Relaxed surfaces of La3BiN (Pm-3m)

Miller indices refer to the conventional cell with roughly a = 5.2 Å. A slab's termination, or an adsorbate's site, needn't be the most stable one. Unless it was free, the lattice is the bulk crystal's, which may come from another functional.

A (100) slab (3 Bi, 9 La and 3 N atoms), relaxed in r2SCAN+rVV10 with the first 5 atoms held:
15
Lattice="5.0924 0 0 0 5.0924 0 0 0 28.3711" pbc="T T F"
La 2.546 0 12.912
La 0 2.546 12.912
N 2.546 2.546 12.912
Bi 0 0 15.459
La 2.546 2.546 15.459
La 2.546 0 7.681
La 0 2.546 7.681
N 2.546 2.546 7.948
Bi 0 0 10.274
La 2.546 2.546 10.394
La 2.546 0 17.863
La 0 2.546 17.863
N 2.546 2.546 18.271
Bi 0 0 20.367
La 2.546 2.546 20.53

A (110) slab (4 Bi, 12 La and 4 N atoms), relaxed in r2SCAN+rVV10:
20
Lattice="5.0924 0 0 0 7.2018 0 0 0 30.0436" pbc="T T F"
La 2.546 1.943 8.071
N 2.546 0.282 9.528
La 0 6.96 9.458
Bi 0 3.435 9.734
La 2.546 5.29 11.293
La 2.546 1.671 11.631
Bi 0 7.192 13.139
N 2.546 3.623 13.171
La 0 3.657 13.313
La 2.546 5.557 14.885
La 2.546 1.956 15.158
La 0 0.056 16.731
N 2.546 0.022 16.873
Bi 0 3.591 16.905
La 2.546 5.272 18.412
La 2.546 1.689 18.751
Bi 0 7.036 20.309
N 2.546 3.883 20.516
La 0 3.359 20.585
La 2.546 5.544 21.973

A (211) slab (6 Bi, 18 La and 6 N atoms), relaxed in r2SCAN+rVV10:
30
Lattice="7.2018 0 0 0 8.8204 0 0 0 28.1139" pbc="T T F"
La 5.802 8.535 7.928
La 3.372 2.788 8.943
Bi 7.101 2.832 8.969
N 7.078 7.321 9.081
La 1.984 6.158 9.449
La 5.564 5.625 10.03
N 3.439 4.336 10.579
Bi 3.717 8.804 10.858
La 0.159 0.036 11.058
La 5.266 2.847 12.103
La 1.639 3.155 12.063
La 3.481 5.954 12.892
N 0.034 1.572 13.08
Bi 7.12 5.88 13.056
La 1.9 0.093 14.055
La 5.501 8.727 14.059
N 3.635 7.249 15.034
Bi 3.519 2.941 15.058
La 7.082 2.866 15.222
La 1.665 5.973 16.011
La 5.24 5.665 16.051
La 3.76 8.784 17.056
Bi 0.116 0.017 17.256
N 7.04 4.485 17.535
La 1.963 3.195 18.084
La 5.585 2.662 18.665
N 3.477 1.499 19.033
Bi 3.5 5.988 19.145
La 6.973 6.032 19.171
La 2.201 0.286 20.186

A (221) slab (14 Bi, 42 La and 14 N atoms), relaxed in r2SCAN+rVV10:
70
Lattice="7.2018 0 0 0 21.6054 0 0 0 27.5224" pbc="T T F"
La 3.601 0.699 7.283
Bi 0 21.515 8.003
N 3.601 2.234 8.702
La 1.81 18.68 8.725
La 5.392 18.68 8.725
La 1.874 7.791 8.897
La 5.328 7.791 8.897
N 0 13.271 9.344
La 3.601 4.626 9.371
La 0 15.499 9.351
Bi 3.601 15.635 9.438
Bi 0 4.867 9.6
La 1.883 12.306 10.009
La 5.318 12.306 10.009
N 0 18.108 10.168
La 1.774 1.759 10.343
La 5.427 1.759 10.343
N 3.601 7.176 10.327
Bi 3.601 20.41 11.189
Bi 0 9.602 11.283
La 0 20.392 11.399
La 3.601 9.494 11.595
N 3.601 12.02 11.897
La 1.812 17.459 12.034
La 5.39 17.459 12.034
N 0 1.23 12.052
La 1.785 6.609 12.152
La 5.417 6.609 12.152
Bi 0 14.45 12.708
Bi 3.601 3.618 12.811
La 3.601 14.342 12.778
La 0 3.604 12.946
N 3.601 16.763 13.657
La 1.8 0.6 13.761
La 5.401 0.6 13.761
La 1.8 11.403 13.761
La 5.401 11.403 13.761
N 0 6.042 13.865
La 3.601 19.202 14.576
La 0 8.464 14.744
Bi 0 19.188 14.711
Bi 3.601 8.356 14.814
La 1.816 16.196 15.37
La 5.386 16.196 15.37
La 1.789 5.347 15.488
La 5.413 5.347 15.488
N 3.601 21.575 15.47
N 0 10.786 15.625
La 0 13.311 15.928
La 3.601 2.413 16.123
Bi 3.601 13.204 16.239
Bi 0 2.396 16.333
N 0 15.629 17.195
La 1.826 21.046 17.179
La 5.375 21.046 17.179
N 3.601 4.698 17.354
La 1.717 10.5 17.514
La 5.484 10.5 17.514
Bi 3.601 17.939 17.922
Bi 0 7.17 18.084
La 3.601 7.307 18.172
N 3.601 9.534 18.178
La 0 18.18 18.152
La 1.727 15.015 18.626
La 5.475 15.015 18.626
La 1.791 4.126 18.798
La 5.411 4.126 18.798
N 0 20.572 18.821
Bi 3.601 1.29 19.519
La 0 0.502 20.24

A (311) slab (14 Bi, 42 La and 14 N atoms), relaxed in r2SCAN+rVV10:
70
Lattice="12.4739 0 0 -4.158 13.7904 0 0 0 26.388" pbc="T T F"
La 5.829 10.492 8.192
La 5.406 7.022 8.324
N 5.784 12.68 8.404
La 3.873 13.777 8.422
La 7.517 3.625 8.522
La 0.97 4.069 8.724
La -1.054 10.946 8.711
Bi 2.197 0.677 8.817
Bi 0.143 7.55 8.82
N 4.443 8.806 9.336
N 6.519 1.931 9.461
La 7.39 13.546 9.861
La 9.508 6.718 9.976
La 2.335 10.039 9.961
La 4.232 3.11 10.156
Bi 10.473 3.185 10.155
Bi 8.485 10.094 10.24
La 1.047 13.552 10.253
La 3.106 6.567 10.358
N 1.961 4.301 10.731
N 0.013 11.247 10.663
Bi 6.34 5.648 11.429
La 5.333 9.03 11.628
La -0.912 9.101 11.74
Bi 4.168 12.532 11.69
La 7.376 2.145 11.765
La 1.069 2.186 11.85
La -2.031 12.58 11.804
La 0.048 5.619 11.879
N 10.286 6.893 12.155
N 8.232 13.752 12.281
La 10.388 1.267 13.132
Bi 4.15 1.236 13.199
La 3.118 4.701 13.194
La 9.355 4.701 13.194
Bi 2.087 8.166 13.189
La 1.039 11.596 13.194
La 7.276 11.596 13.194
La 8.323 8.136 13.256
N 6.321 9.441 14.107
N 8.424 2.51 14.234
La 6.189 3.783 14.509
La 5.168 7.216 14.538
La 7.149 0.301 14.648
La -1.139 7.258 14.623
La 4.11 10.613 14.584
Bi -2.089 10.661 14.698
La 0.904 0.373 14.76
Bi -0.104 3.754 14.959
N 4.276 5.101 15.657
N 2.066 11.946 15.725
La 3.131 2.835 16.03
La 1.032 9.641 16.135
Bi 6.067 13.099 16.148
Bi 8.238 6.218 16.233
La 2.005 6.292 16.232
La 9.203 2.685 16.412
La -0.256 13.154 16.427
La 7.163 9.647 16.527
N -0.282 7.472 16.927
N 1.794 0.597 17.052
Bi 6.094 1.852 17.568
Bi 4.039 8.725 17.571
La 5.266 5.333 17.664
La 3.133 12.247 17.677
La -1.28 5.777 17.866
La -1.795 9.416 17.966
N 8.769 10.513 17.984
La 0.831 2.38 18.064
La -3.75 12.701 18.196

A (311) slab (22 Bi, 66 La and 22 N atoms), relaxed in r2SCAN+rVV10:
110
Lattice="12.4739 0 0 -4.158 13.7904 0 0 0 32.5297" pbc="T T F"
La 5.906 10.399 8.2
La 7.64 3.465 8.336
La 5.36 6.941 8.306
La 3.866 13.65 8.341
N 5.801 12.602 8.406
La 1 4.081 8.702
La -1.05 10.928 8.711
Bi 2.207 0.666 8.818
Bi 0.111 7.562 8.846
N 4.476 8.792 9.342
N 6.57 1.897 9.364
La 2.344 10.012 9.933
La 7.376 13.524 9.862
La 9.473 6.718 10.017
La 4.29 3.121 10.07
Bi 10.504 3.175 10.185
La 1.076 13.525 10.235
Bi 8.524 10.085 10.285
La 3.132 6.573 10.363
N 2.004 4.302 10.685
N 0.008 11.234 10.658
Bi 6.335 5.633 11.521
La 7.37 2.107 11.703
La 5.341 8.988 11.657
Bi 4.203 12.52 11.709
La 1.119 2.179 11.818
La 0.081 5.658 11.848
La -0.902 9.111 11.814
La -1.976 12.589 11.833
N 10.335 6.896 12.207
N 8.286 13.771 12.275
La 10.453 1.234 13.21
Bi 4.206 1.301 13.197
La 3.161 4.742 13.172
La 9.391 4.705 13.18
Bi 2.125 8.217 13.214
La 7.338 11.621 13.186
La 1.086 11.673 13.17
La 8.374 8.123 13.293
N 8.38 2.527 13.976
N 6.292 9.435 13.955
La 7.265 0.326 14.726
La 6.259 3.804 14.691
La 5.202 7.208 14.691
La 1.054 0.295 14.785
Bi 0.001 3.74 14.776
La -1.037 7.192 14.751
Bi -2.068 10.659 14.765
La 4.196 10.678 14.753
N 4.151 5.007 15.463
N 2.074 11.902 15.482
La 2.078 6.269 16.249
La 3.118 2.821 16.265
La 9.355 2.821 16.265
Bi 8.31 6.255 16.275
La 1.039 9.716 16.265
La 7.276 9.716 16.265
La 0.001 13.163 16.281
Bi 6.243 13.177 16.255
N 0.005 7.529 17.047
N 2.085 0.635 17.067
La 5.183 5.346 17.745
La -0.022 1.837 17.839
Bi 6.236 1.901 17.754
La -1.028 5.316 17.804
La -2.117 8.754 17.777
Bi 4.147 8.773 17.765
La -3.123 12.224 17.839
La 3.116 12.24 17.779
N 10.33 3.114 18.553
N 8.261 9.997 18.574
La 6.179 11.309 19.236
La 9.32 0.937 19.35
Bi 2.03 4.34 19.332
La 8.258 4.408 19.32
La 7.215 7.811 19.344
Bi -0.046 11.215 19.316
La 3.076 0.9 19.357
La 0.993 7.759 19.36
N 6.267 5.66 20.255
N 4.218 12.535 20.323
La 5.118 3.463 20.712
La 4.055 6.843 20.696
La 2.981 10.32 20.716
La 1.998 13.774 20.682
La 11.34 3.535 20.827
Bi 10.35 6.912 20.821
La 9.211 10.444 20.873
Bi 12.376 0.008 21.008
N 4.233 1.34 21.845
N 2.071 8.198 21.872
Bi 6.029 9.347 22.244
La -1.053 12.859 22.167
Bi 8.207 2.466 22.345
La 1.003 5.907 22.295
La 1.947 2.521 22.46
La 5.08 12.714 22.513
La -0.265 9.42 22.597
La 7.177 5.908 22.667
N -0.333 3.745 23.165
N -2.397 10.64 23.188
Bi 4.03 4.976 23.712
Bi 1.968 11.87 23.684
La 5.237 1.56 23.828
La 3.129 8.504 23.819
N 8.752 6.83 24.123
La 11.071 2.177 24.194
La 10.687 5.782 24.188
La -3.281 12.491 24.224
La 8.647 9.033 24.329

A (310) slab (14 Bi, 42 La and 14 N atoms), relaxed in r2SCAN+rVV10:
70
Lattice="10.1849 0 0 0 16.1037 0 0 0 26.9126" pbc="T T F"
La 0.141 8.032 8.002
Bi 0.043 16.002 8.159
N 2.188 7.741 8.315
La 3.003 5.619 8.413
La 7.254 5.32 8.514
La 2.444 13.634 8.756
La 7.808 13.632 8.762
La 4.903 2.783 9.157
La 0.181 3.29 9.168
N 2.561 3.4 9.456
N 7.435 3.355 9.482
Bi 0.013 11.27 9.501
Bi 5.16 11.56 9.602
La 2.948 9.063 10.074
La 7.752 0.912 10.239
La 7.327 9.01 10.258
La 2.456 0.854 10.395
N 2.571 14.428 10.877
N 7.664 14.465 10.882
Bi 10.087 6.423 10.965
Bi 5.089 6.445 11.084
La 5.119 14.621 11.153
La 0.018 14.525 11.304
La 7.628 4.102 11.845
La 2.556 4.07 11.875
La 2.545 12.101 12.009
La 7.679 12.127 12.027
Bi 5.113 1.73 12.54
La 0.022 9.571 12.474
N 2.532 9.644 12.531
N 7.673 9.602 12.518
Bi 10.168 1.666 12.612
La 5.086 9.634 12.819
La 2.535 7.269 13.42
La 7.628 7.224 13.493
La 2.557 15.322 13.457
La 7.649 15.276 13.456
La 10.178 4.859 14.094
Bi 5.075 12.827 14.301
N 7.624 4.849 14.382
N 2.58 4.891 14.395
La 5.115 4.922 14.438
Bi 0.021 12.763 14.372
La 2.586 2.367 14.886
La 7.637 2.392 14.904
La 7.649 10.423 15.038
La 2.536 10.391 15.067
La 5.111 16.072 15.609
Bi 10.182 8.048 15.828
La 0.027 15.976 15.759
Bi 4.995 8.07 15.948
N 2.571 0.028 16.031
N 7.663 0.065 16.035
La 7.549 13.64 16.518
La 2.234 5.483 16.654
La 2.659 13.582 16.674
La 8.041 5.43 16.839
Bi 0.068 2.934 17.31
Bi 5.106 3.223 17.412
N 2.343 11.139 17.43
N 7.653 11.094 17.456
La 5.273 11.203 17.744
La 9.996 11.711 17.756
La 2.715 0.861 18.151
La 7.536 0.859 18.156
La 2.161 9.174 18.399
La 8.095 8.874 18.499
N 7.281 6.752 18.598
Bi 5.136 14.595 18.754
La 5.233 6.461 18.91

A (211) slab (6 Bi, 18 La and 6 N atoms), relaxed in r2SCAN+rVV10 with the first 10 atoms held:
30
Lattice="7.2018 0 0 0 8.8204 0 0 0 27.0744" pbc="T T F"
La 1.8 2.94 11.978
La 5.401 2.94 11.978
N 0 1.47 13.017
Bi 0 5.88 13.017
La 3.601 5.88 13.017
La 1.8 0 14.057
La 5.401 0 14.057
La 0 2.94 15.096
Bi 3.601 2.94 15.096
N 3.601 7.35 15.096
La 1.649 8.803 7.792
La 5.553 8.803 7.792
La 3.601 3.207 8.753
Bi 0 2.927 8.882
N 0 7.553 8.851
La 1.753 5.974 9.946
La 5.448 5.974 9.946
Bi 3.601 0.037 10.812
N 3.601 4.3 10.759
La 0 8.812 11.041
La 1.802 5.754 15.971
La 5.399 5.754 15.971
Bi 0 8.769 17.126
N 0 4.585 17.41
La 3.601 8.554 17.396
La 1.742 2.821 18.426
La 5.46 2.821 18.426
N 3.601 1.67 18.553
Bi 3.601 5.626 19.063
La 0 6.051 19.112

A (221) slab (7 Bi, 21 La and 7 N atoms), relaxed in r2SCAN+rVV10 with the first 15 atoms held:
35
Lattice="7.2018 0 0 3.6009 10.8027 0 0 0 26.6736" pbc="T T F"
La 1.8 0.6 11.215
La 5.401 0.6 11.215
N 7.202 6.002 11.215
Bi 3.601 8.402 12.064
La 7.202 8.402 12.064
N 3.601 0 12.912
La 1.8 5.401 12.912
La 5.401 5.401 12.912
La 3.601 2.401 13.761
Bi 7.202 2.401 13.761
N 3.601 4.801 14.61
La 5.401 10.203 14.61
La 9.002 10.203 14.61
La 3.601 7.202 15.459
Bi 7.202 7.202 15.459
La 1.751 1.869 7.996
La 5.451 1.869 7.996
La 3.601 9.513 8.449
N 3.601 7.292 8.579
Bi 7.202 9.617 8.677
La 5.496 6.383 9.258
La 8.907 6.383 9.258
N 7.202 1.171 9.384
Bi 3.601 3.604 10.384
La 7.202 3.504 10.624
La 1.839 4.218 16.33
La 5.363 4.218 16.33
N 3.601 9.565 16.491
Bi 3.601 1.179 17.157
La 7.202 1.368 17.278
N 7.202 3.795 17.927
La 5.408 9.057 17.965
La 8.996 9.057 17.965
Bi 3.601 6.134 18.722
La 7.202 5.395 19.299

A (210) slab (12 Bi, 36 La and 12 N atoms), relaxed in r2SCAN+rVV10:
60
Lattice="10.1849 0 0 0 11.3871 0 0 0 29.3045" pbc="T T F"
La 2.471 5.445 7.857
Bi 10.14 11.302 8.118
La 9.883 3.258 8.618
La 5.407 3.485 8.894
N 2.395 3.667 8.997
La 2.457 9.172 9.025
La 7.781 8.925 9.052
N 7.638 3.446 9.205
La 2.517 1.287 9.983
Bi 5.052 6.861 10.12
La 7.666 1.118 10.189
Bi 0.088 6.911 10.179
N 7.642 10.045 10.992
N 2.572 10.251 11.005
La 7.782 4.82 11.2
La 2.454 4.624 11.321
La 5.094 10.335 11.324
La 0.018 10.339 11.419
Bi 5.081 2.38 12.237
Bi 10.176 2.379 12.275
La 2.557 8.021 12.479
La 7.658 8.05 12.596
La 2.527 0.103 13.393
La 7.676 0.014 13.463
N 7.646 5.721 13.537
N 2.568 5.717 13.572
La 5.097 5.719 13.609
La 0.023 5.727 13.747
La 7.647 3.416 14.624
Bi 5.1 9.129 14.624
La 2.555 3.416 14.681
Bi 0.008 9.09 14.68
La 5.115 1.105 15.558
La 0.005 1.113 15.696
N 7.66 1.116 15.733
N 2.554 1.112 15.767
La 2.583 6.818 15.841
La 7.62 6.729 15.911
La 2.565 10.169 16.708
La 7.649 10.198 16.825
Bi 5.083 4.453 17.03
Bi 10.173 4.452 17.067
La 5.11 7.881 17.885
La 7.547 2.208 17.983
La 0.002 7.885 17.98
La 2.69 2.012 18.104
N 7.664 7.969 18.299
N 2.55 8.174 18.313
La 2.573 5.715 19.116
Bi 5.181 11.309 19.125
Bi 10.145 11.358 19.184
La 7.609 5.545 19.322
N 2.545 3.387 20.1
N 7.487 3.166 20.307
La 7.55 9.048 20.28
La 2.688 9.294 20.253
La 0.315 3.348 20.41
La 4.791 3.575 20.687
Bi 5.048 6.918 21.187
La 7.564 1.387 21.447

A (110) slab (8 Bi, 24 La and 8 N atoms), relaxed in r2SCAN+rVV10 with the first 20 atoms held:
40
Lattice="7.2018 0 0 0 10.1849 0 0 0 28.2432" pbc="T T F"
La 0 0 11.421
Bi 3.601 0 11.421
N 0 2.546 11.421
La 0 5.092 11.421
Bi 3.601 5.092 11.421
N 0 7.639 11.421
La 1.8 2.546 13.221
La 5.401 2.546 13.221
La 1.8 7.639 13.221
La 5.401 7.639 13.221
Bi 0 0 15.022
La 3.601 0 15.022
N 3.601 2.546 15.022
Bi 0 5.092 15.022
La 3.601 5.092 15.022
N 3.601 7.639 15.022
La 1.8 2.546 16.822
La 5.401 2.546 16.822
La 1.8 7.639 16.822
La 5.401 7.639 16.822
La 3.601 0.46 7.371
La 3.601 4.983 7.354
Bi 0 0.089 7.938
N 3.601 2.511 7.937
Bi 0 5.062 7.972
N 3.601 7.033 8.195
La 1.762 7.653 9.398
La 5.44 7.653 9.398
La 1.768 2.588 9.615
La 5.433 2.588 9.615
La 0 0.001 18.445
La 0 5.097 18.448
Bi 3.601 0 18.699
Bi 3.601 5.095 18.699
N 0 2.546 18.779
N 0 7.642 18.77
La 1.745 2.549 20.338
La 5.457 2.549 20.338
La 1.744 7.642 20.336
La 5.458 7.642 20.336

A (111) slab (10 Bi, 30 La and 10 N atoms), relaxed in r2SCAN+rVV10:
50
Lattice="7.2018 0 0 0 12.4739 0 0 0 30.3406" pbc="T T F"
N 0 0 8.484
La 1.865 1.031 9.041
La 5.337 1.031 9.041
La 0 10.302 9.042
Bi 0 4.097 9.325
La 3.601 4.127 9.344
La 1.647 7.132 9.301
La 5.555 7.132 9.301
Bi 3.601 10.341 9.34
N 3.601 2.159 10.681
N 0 8.329 10.687
Bi 0 0.028 12.143
La 3.601 0.05 12.219
Bi 3.601 6.259 12.211
La 1.777 9.333 12.23
La 5.425 9.333 12.23
La 1.824 3.153 12.265
La 5.378 3.153 12.265
La 0 6.196 12.252
N 3.601 10.41 13.648
N 0 4.136 13.754
La 0 2.079 15.17
Bi 3.601 2.079 15.17
La 1.799 5.216 15.183
La 5.403 5.216 15.183
Bi 0 8.316 15.17
La 3.601 8.316 15.17
La 1.799 11.416 15.158
La 5.403 11.416 15.158
N 0 0.022 16.587
N 3.601 6.222 16.693
La 1.824 1.005 18.076
La 5.378 1.005 18.076
La 3.601 4.108 18.121
La 1.777 7.298 18.111
La 5.425 7.298 18.111
La 0 10.436 18.089
Bi 3.601 10.373 18.13
Bi 0 4.13 18.198
N 3.601 1.999 19.66
N 0 8.303 19.654
La 3.601 0.031 20.997
Bi 0 0.061 21.016
Bi 3.601 6.291 21
La 1.647 9.5 21.04
La 5.555 9.5 21.04
La 1.865 3.127 21.3
La 5.337 3.127 21.3
La 0 6.33 21.299
N 0 4.158 21.856

A (311) slab (7 Bi, 21 La and 7 N atoms), relaxed in r2SCAN+rVV10 with the first 15 atoms held:
35
Lattice="7.2018 0 0 3.6009 11.9428 0 0 0 25.6203" pbc="T T F"
N 3.601 3.257 10.891
La 1.8 1.629 11.659
La 5.401 1.629 11.659
Bi 3.601 7.6 11.659
La 7.202 7.6 11.659
N 0 0 12.426
La 3.601 4.343 13.194
Bi 7.202 4.343 13.194
La 5.401 10.314 13.194
La 9.002 10.314 13.194
N 7.202 8.686 13.962
Bi 3.601 1.086 14.729
La 7.202 1.086 14.729
La 5.401 7.057 14.729
La 9.002 7.057 14.729
La 5.914 8.402 8.225
La 9.41 7.605 8.324
N 3.812 9.135 8.444
La 3.586 2.213 8.768
Bi 7.178 2.31 8.779
N 7.236 6.799 9.384
La 3.538 10.895 9.857
La 5.425 5.048 10.049
Bi 7.198 10.928 10.145
La 1.739 4.908 10.3
N 3.597 5.555 15.868
La 1.781 3.76 16.323
La 5.427 3.777 16.27
La 7.16 9.582 16.302
Bi 3.581 9.77 16.26
N 7.207 2.076 17.017
Bi 7.2 6.439 17.654
La 1.631 0.517 17.807
La 3.608 6.711 17.79
La 5.589 0.613 17.874
